Relaxed point defects in Ba3La2Ti2Nb2O15 (P-3m1)

Each is one defect in a periodic cell, named by the atoms that it adds and removes. Nearby atoms may have rearranged, and its site needn't be the most stable one. Unless it was free, the lattice is the bulk crystal's, which may come from another functional.

Nb in place of one O atom (Ba9La6Nb7O44Ti6, charge +6, atomic moments summing to 0.7 μB), loosely relaxed in r2SCAN:
72
Lattice="8.4996 4.9073 0 0 9.8145 0 0 0 11.5863" pbc="T T T"
Ba 2.866 4.899 0.012
O 7.099 7.281 0.01
Ba 0.012 9.786 0.009
O 2.746 9.784 0.002
O 5.55 4.922 0.062
O 1.377 7.253 0.134
O 4.248 12.113 0.105
Ti 0.092 3.231 1.09
Ti 5.686 3.294 1.076
Ti 2.806 8.15 1.066
O 0.308 1.639 2.192
O 1.321 4.207 2.186
O 6.993 4.199 2.174
O 3.11 6.578 2.181
O 4.162 9.205 2.236
O 4.253 3.874 2.266
O 7.041 8.658 2.289
O 1.421 8.794 2.265
O 6.079 11.428 2.273
La 2.754 1.7 2.443
La 5.648 6.329 2.397
La 0.181 6.639 2.401
Nb 5.758 9.737 3.1
Nb 2.843 4.891 3.575
Nb 0.033 9.821 3.575
O 1.377 5.811 4.343
O 7.079 5.873 4.321
O 2.74 3.216 4.416
O 4.325 5.704 4.405
O 1.517 10.562 4.448
O 8.371 13.019 4.372
O 4.307 10.75 4.509
O 5.533 8.316 4.599
O 7.004 10.413 4.706
Ba 5.69 3.389 4.842
Ba 2.724 8.106 4.848
Ba 0.062 3.22 4.858
Nb 5.435 9.928 5.788
Ba 5.622 6.417 6.692
Ba 0.065 6.651 6.709
Ba 2.657 1.744 6.782
O 4.25 4.059 7.144
O 4.417 8.892 7.094
O 5.597 11.358 7.117
O 2.781 6.605 7.171
O 1.508 9.098 7.207
O 7.069 13.794 7.209
O 1.247 4.094 7.28
O 8.3 6.669 7.258
Nb 2.803 4.923 8.01
Nb 8.475 4.954 8.032
Nb 5.704 9.768 8.507
La 5.617 3.454 9.116
La 2.69 8.087 9.136
O 6.119 8.04 9.184
O 7.255 10.621 9.174
La 0.189 3.224 9.345
O 4.305 5.789 9.312
O 1.355 1.005 9.383
O 3.009 3.196 9.376
O 0.263 8.111 9.377
O 4.132 10.412 9.352
O 6.982 5.45 9.451
O 1.468 5.697 9.464
Ti 2.822 1.633 10.514
Ti 5.689 6.48 10.49
Ti 0.058 6.565 10.485
O 4.258 7.484 11.427
O 7.012 12.3 11.418
O 1.443 2.533 11.535
Ba 5.694 9.794 11.566
O 8.387 9.767 11.562

Nb in place of one Ba atom (Ba8La6Nb7O45Ti6, charge +3), loosely relaxed in r2SCAN:
72
Lattice="8.4996 4.9073 0 0 9.8145 0 0 0 11.5863" pbc="T T T"
Ba 2.851 4.885 0.022
O 2.889 9.86 0.023
O 0.131 4.95 0.188
O 5.823 5.025 0.162
O 1.506 2.135 0.265
Nb 0.803 10.008 0.257
Ti 8.488 8.231 1.097
Ti 5.803 13.122 1.103
Ti 2.943 8.111 1.164
O 8.183 6.087 1.685
O 2.428 6.58 2.098
O 1.598 9.411 2.06
O 5.465 11.365 2.122
O 4.295 4.096 2.2
O 7.121 8.78 2.234
O 1.414 3.78 2.314
O 4.292 8.71 2.269
O 7.188 13.51 2.259
La 5.724 6.524 2.391
La 8.461 11.43 2.429
La 3.009 1.785 2.491
Nb 0.061 9.846 3.481
Nb 2.82 4.896 3.577
Nb 5.655 9.787 3.585
O 7.043 5.765 4.229
O 1.394 1.06 4.299
O 4.246 5.907 4.272
O 0.232 8.192 4.335
O 7.108 10.736 4.335
O 1.337 5.691 4.4
O 4.18 10.596 4.416
O 2.975 3.301 4.528
O 5.748 8.17 4.498
Ba 2.862 8.176 4.939
Ba 5.706 13.102 4.869
Ba 0.019 3.31 4.972
Ba 5.661 6.524 6.628
Ba 2.855 1.655 6.679
Ba 0.017 6.596 6.663
O 7.098 4.203 6.978
O 4.218 9.062 7.053
O 4.212 3.98 7.24
O 1.276 4.275 7.239
O 2.97 6.609 7.216
O 7.073 8.849 7.16
O 0.213 1.701 7.301
O 5.812 11.517 7.25
O 1.524 8.976 7.373
Nb 8.469 4.891 8.047
Nb 5.664 9.774 7.971
Nb 2.818 4.952 8.072
La 5.684 3.359 9.11
La 8.432 8.166 9.121
O 6.931 5.735 9.222
La 2.928 8.177 9.18
O 8.099 12.935 9.191
O 5.396 8.096 9.312
O 4.108 10.658 9.269
O 2.399 3.172 9.399
O 7.234 10.359 9.425
O 4.301 5.464 9.481
O 1.534 6.05 9.517
O 1.066 10.343 9.885
Ti 8.403 11.539 10.348
Ti 2.966 1.726 10.427
Ti 5.758 6.484 10.419
O 7.174 7.513 11.301
O 4.268 2.591 11.365
O 6.95 12.169 11.498
O 4.108 7.313 11.552
O 1.082 8.02 11.567
Ba 5.677 9.79 11.555

Nb in place of one Ba atom (Ba8La6Nb7O45Ti6, charge +2, atomic moments summing to 0.9 μB), loosely relaxed in r2SCAN:
72
Lattice="8.4996 4.9073 0 0 9.8145 0 0 0 11.5863" pbc="T T T"
O 0.118 5.007 0.235
O 5.739 5.066 0.233
O 2.855 10.006 0.248
Nb 0.792 10.026 0.273
Ti 2.899 8.083 1.138
Ti 8.482 8.251 1.1
Ti 5.763 13.135 1.108
O 8.253 6.161 1.765
O 2.489 6.509 2.062
O 1.369 9.083 2.073
O 5.463 11.361 2.104
O 4.217 4.009 2.202
O 1.422 3.703 2.291
O 4.252 8.7 2.279
O 7.104 8.794 2.266
O 7.074 13.567 2.337
La 2.989 1.737 2.439
La 5.744 6.558 2.382
La 8.491 11.523 2.44
Nb 0.032 0.028 3.517
Nb 2.833 4.873 3.554
Nb 5.662 9.8 3.574
O 1.422 1.023 4.272
O 1.323 5.702 4.335
O 7.042 5.813 4.27
O 4.255 5.88 4.265
O 7.096 10.764 4.335
O 0.163 8.208 4.427
O 4.17 10.62 4.381
O 2.938 3.304 4.546
O 5.729 8.195 4.517
Ba 5.699 3.302 4.895
Ba 2.868 8.176 4.927
Ba 0.031 3.319 4.957
Ba 5.684 6.551 6.65
Ba 0.016 6.596 6.677
Ba 2.867 11.466 6.661
O 4.239 9.081 7.035
O 7.074 4.246 7.068
O 4.244 3.997 7.178
O 1.307 4.27 7.193
O 2.985 6.626 7.211
O 7.107 8.883 7.168
O 0.215 1.723 7.339
O 1.511 8.972 7.297
O 5.801 11.526 7.283
Nb 2.852 4.942 8.029
Nb 5.675 9.768 7.992
Nb 0.022 9.815 8.086
La 5.721 3.373 9.109
La 2.889 8.176 9.189
La 8.485 8.228 9.158
O 8.15 12.898 9.163
O 2.497 3.137 9.287
O 5.432 8.054 9.271
O 4.116 10.567 9.32
O 4.357 5.434 9.444
O 7.062 5.722 9.389
O 1.516 5.94 9.478
O 7.231 10.354 9.461
O 1.302 10.223 9.788
Ti 2.921 1.699 10.39
Ti 5.764 6.512 10.441
Ti 8.457 11.563 10.383
O 4.243 2.58 11.361
O 7.056 7.552 11.398
O 1.237 7.916 11.432
O 4.071 7.362 11.476
O 6.989 12.252 11.518
O 1.3 2.257 11.558
Ba 2.856 4.871 11.573
Ba 5.651 9.82 11.558

Nb in place of one La atom (Ba9La5Nb7O45Ti6, charge +2), loosely relaxed in r2SCAN:
72
Lattice="8.4996 4.9073 0 0 9.8145 0 0 0 11.5863" pbc="T T T"
Ba -0.001 0.028 0.027
Ba 2.809 4.89 0.024
Ba 5.666 9.816 0.036
O 1.599 2.317 0.313
O 4.322 7.211 0.301
O 7.221 12.224 0.306
Ti 0.022 3.249 1.144
Ti 2.838 8.1 1.157
Ti 5.729 13.107 1.153
O 4.249 4.25 2.122
O 7.112 9.134 2.119
O 1.435 9.177 2.121
O 4.128 9.111 2.208
O 5.419 11.569 2.25
O 1.3 4.158 2.256
O 6.949 4.219 2.266
O 2.583 6.665 2.323
O 8.31 6.676 2.303
La 0.051 6.42 2.439
La 5.727 6.448 2.439
La 2.881 11.341 2.483
Nb 5.676 9.794 3.542
Nb 2.867 4.878 3.588
Nb 0.03 9.785 3.586
O 5.753 8.086 4.33
O 2.921 3.168 4.369
O 4.318 5.757 4.407
O 0.087 8.074 4.351
O 1.479 10.663 4.42
O 7.138 10.665 4.365
O 1.408 5.643 4.511
O 7.099 5.686 4.512
O 4.244 10.569 4.479
Ba 0.037 3.236 4.724
Ba 2.871 8.132 4.889
Ba 5.711 13.05 4.885
Ba 2.986 11.352 6.575
Ba 0.028 6.486 6.658
Ba 5.72 6.54 6.661
O 2.886 6.501 7.029
O 5.864 11.297 7.032
O 7.121 13.869 7.044
O 0.113 1.713 7.069
O 1.388 3.948 7.079
O 4.449 8.894 7.066
O 4.303 3.919 7.349
O 1.569 9.001 7.347
O 7.357 8.83 8.045
Nb 2.915 4.971 8.066
Nb 8.476 14.605 8.068
Nb 5.587 9.862 8.179
Nb 0.472 2.98 8.475
O 6.848 5.812 9.149
O 4.059 10.8 9.102
O 1.268 5.962 9.156
La 2.836 8.065 9.276
La 5.75 13.129 9.28
O 1.068 1.233 9.367
O 2.259 3.382 9.383
O 4.07 5.748 9.421
O 8.359 13.247 9.443
O 6.868 11.023 9.531
O 5.214 8.181 9.552
Ti 2.803 1.649 10.537
Ti 5.748 6.591 10.47
Ti 8.493 11.352 10.474
O 4.293 2.485 11.318
O 2.857 9.752 11.27
O 5.73 4.787 11.401
O 0.063 4.889 11.483
O 7.094 7.33 11.544
O 1.514 7.39 11.461

Nb in place of one La atom (Ba9La5Nb7O45Ti6, charge +1, atomic moments summing to 0.9 μB), loosely relaxed in r2SCAN:
72
Lattice="8.4996 4.9073 0 0 9.8145 0 0 0 11.5863" pbc="T T T"
Ba 0.019 0.028 0.004
O 6.993 7.335 0.148
Ba 5.684 9.824 0.052
O 4.276 7.22 0.227
O 1.508 2.31 0.299
O 7.168 12.207 0.263
Ti 2.844 8.113 1.142
Ti 5.713 13.1 1.14
Ti 0.062 3.226 1.154
O 4.312 4.379 2.082
O 1.474 9.239 2.131
O 1.355 4.155 2.234
O 6.991 4.244 2.198
O 4.183 9.07 2.219
O 7.138 9.225 2.178
O 2.573 6.687 2.315
O 5.405 11.634 2.278
La 0.04 6.384 2.446
La 5.749 6.471 2.437
O 8.325 6.715 2.372
La 2.859 11.319 2.481
Nb 2.873 4.89 3.563
Nb 0.014 9.788 3.584
Nb 5.685 9.786 3.576
O 2.959 3.176 4.337
O 0.085 8.072 4.339
O 1.458 0.852 4.433
O 4.296 5.791 4.406
O 5.775 8.098 4.391
O 7.102 10.717 4.408
O 1.395 5.629 4.485
O 7.059 5.642 4.509
O 4.212 10.556 4.475
Ba 0.034 3.23 4.821
Ba 2.849 8.128 4.891
Ba 5.684 13.041 4.923
Ba 2.928 11.331 6.643
Ba 0.018 6.448 6.661
Ba 5.691 6.528 6.682
O 0.117 1.601 7.022
O 2.882 6.441 6.995
O 1.311 4.004 7.15
O 5.831 11.317 7.063
O 6.952 4.123 7.173
O 4.293 8.916 7.173
O 4.211 3.835 7.348
O 1.439 8.823 7.268
O 7.271 8.762 7.598
Nb 2.839 4.915 8.043
Nb 8.469 14.591 8.04
Nb 5.7 9.764 8.109
Nb 0.386 2.829 8.587
O 1.35 6.056 9.213
O 7.21 6.26 9.21
La 2.899 8.057 9.224
O 4.155 10.905 9.174
La 5.706 12.972 9.225
O 1.316 1.017 9.284
O 4.178 5.768 9.329
O 2.192 3.355 9.449
O 6.949 10.87 9.477
O 8.216 13.251 9.457
O 5.278 8.252 9.557
Ti 0.004 6.461 10.492
Ti 5.783 6.596 10.478
Ti 2.854 11.426 10.48
O 5.796 4.817 11.259
O 2.906 9.765 11.32
O 4.267 2.537 11.4
O 0.08 4.924 11.523
O 1.465 7.438 11.503
Ba 2.826 4.907 11.563

Nb in place of one Ti atom (Ba9La6Nb7O45Ti5, charge +1), loosely relaxed in r2SCAN:
72
Lattice="8.4996 4.9073 0 0 9.8145 0 0 0 11.5863" pbc="T T T"
O 0.211 4.94 0.026
O 5.85 4.936 0.024
O 1.472 2.291 0.126
O 4.321 7.225 0.107
O 7.133 12.133 0.089
Nb 0.007 3.277 1.11
Ti 5.659 3.28 1.127
Ti 2.817 8.189 1.133
O 4.405 4.308 2.22
O 2.549 6.585 2.218
O 8.104 6.561 2.207
O 1.558 9.202 2.194
O 7.226 9.245 2.212
O 5.359 11.497 2.224
O 1.549 3.814 2.28
O 4.338 8.791 2.251
O 7.196 13.646 2.257
La 5.573 6.538 2.452
La 2.86 11.417 2.458
La 8.477 11.511 2.461
Nb 2.82 4.905 3.601
Nb 8.458 4.904 3.585
Nb 5.64 9.823 3.591
O 1.374 1.004 4.344
O 1.294 5.631 4.417
O 6.96 5.621 4.444
O 4.213 5.894 4.412
O 5.815 8.142 4.416
O 0.157 8.153 4.446
O 4.133 10.542 4.449
O 7.047 10.803 4.389
O 2.992 3.244 4.453
Ba 2.815 8.183 4.927
Ba 8.477 8.178 4.918
Ba 5.653 13.075 4.933
Ba 5.647 6.536 6.672
Ba 2.82 11.441 6.668
Ba 8.483 11.447 6.667
O 0.15 1.667 7.141
O 1.306 4.18 7.125
O 6.974 4.181 7.131
O 4.141 9.099 7.131
O 4.218 3.915 7.239
O 2.987 6.57 7.17
O 1.388 8.831 7.224
O 7.051 8.829 7.202
O 5.832 11.483 7.188
Nb 2.794 4.896 8.016
Nb 8.464 4.906 7.999
Nb 5.639 9.798 8.009
La 5.641 3.263 9.14
La 2.803 8.16 9.14
La 8.469 8.153 9.085
O 1.51 5.963 9.332
O 7.17 5.951 9.325
O 4.336 10.88 9.33
O 2.493 3.24 9.392
O 4.404 5.513 9.39
O 5.333 8.144 9.363
O 1.566 10.439 9.379
O 7.253 10.401 9.401
O 8.186 13.042 9.363
Ti 5.633 6.523 10.434
Ti 2.845 11.418 10.422
Ti 8.488 11.469 10.425
O 7.148 7.543 11.413
O 4.311 2.613 11.487
O 1.478 7.512 11.48
Ba 2.877 4.925 11.581
Ba 0.005 9.787 11.57
O 3.006 9.827 11.575
Ba 5.65 9.836 11.579
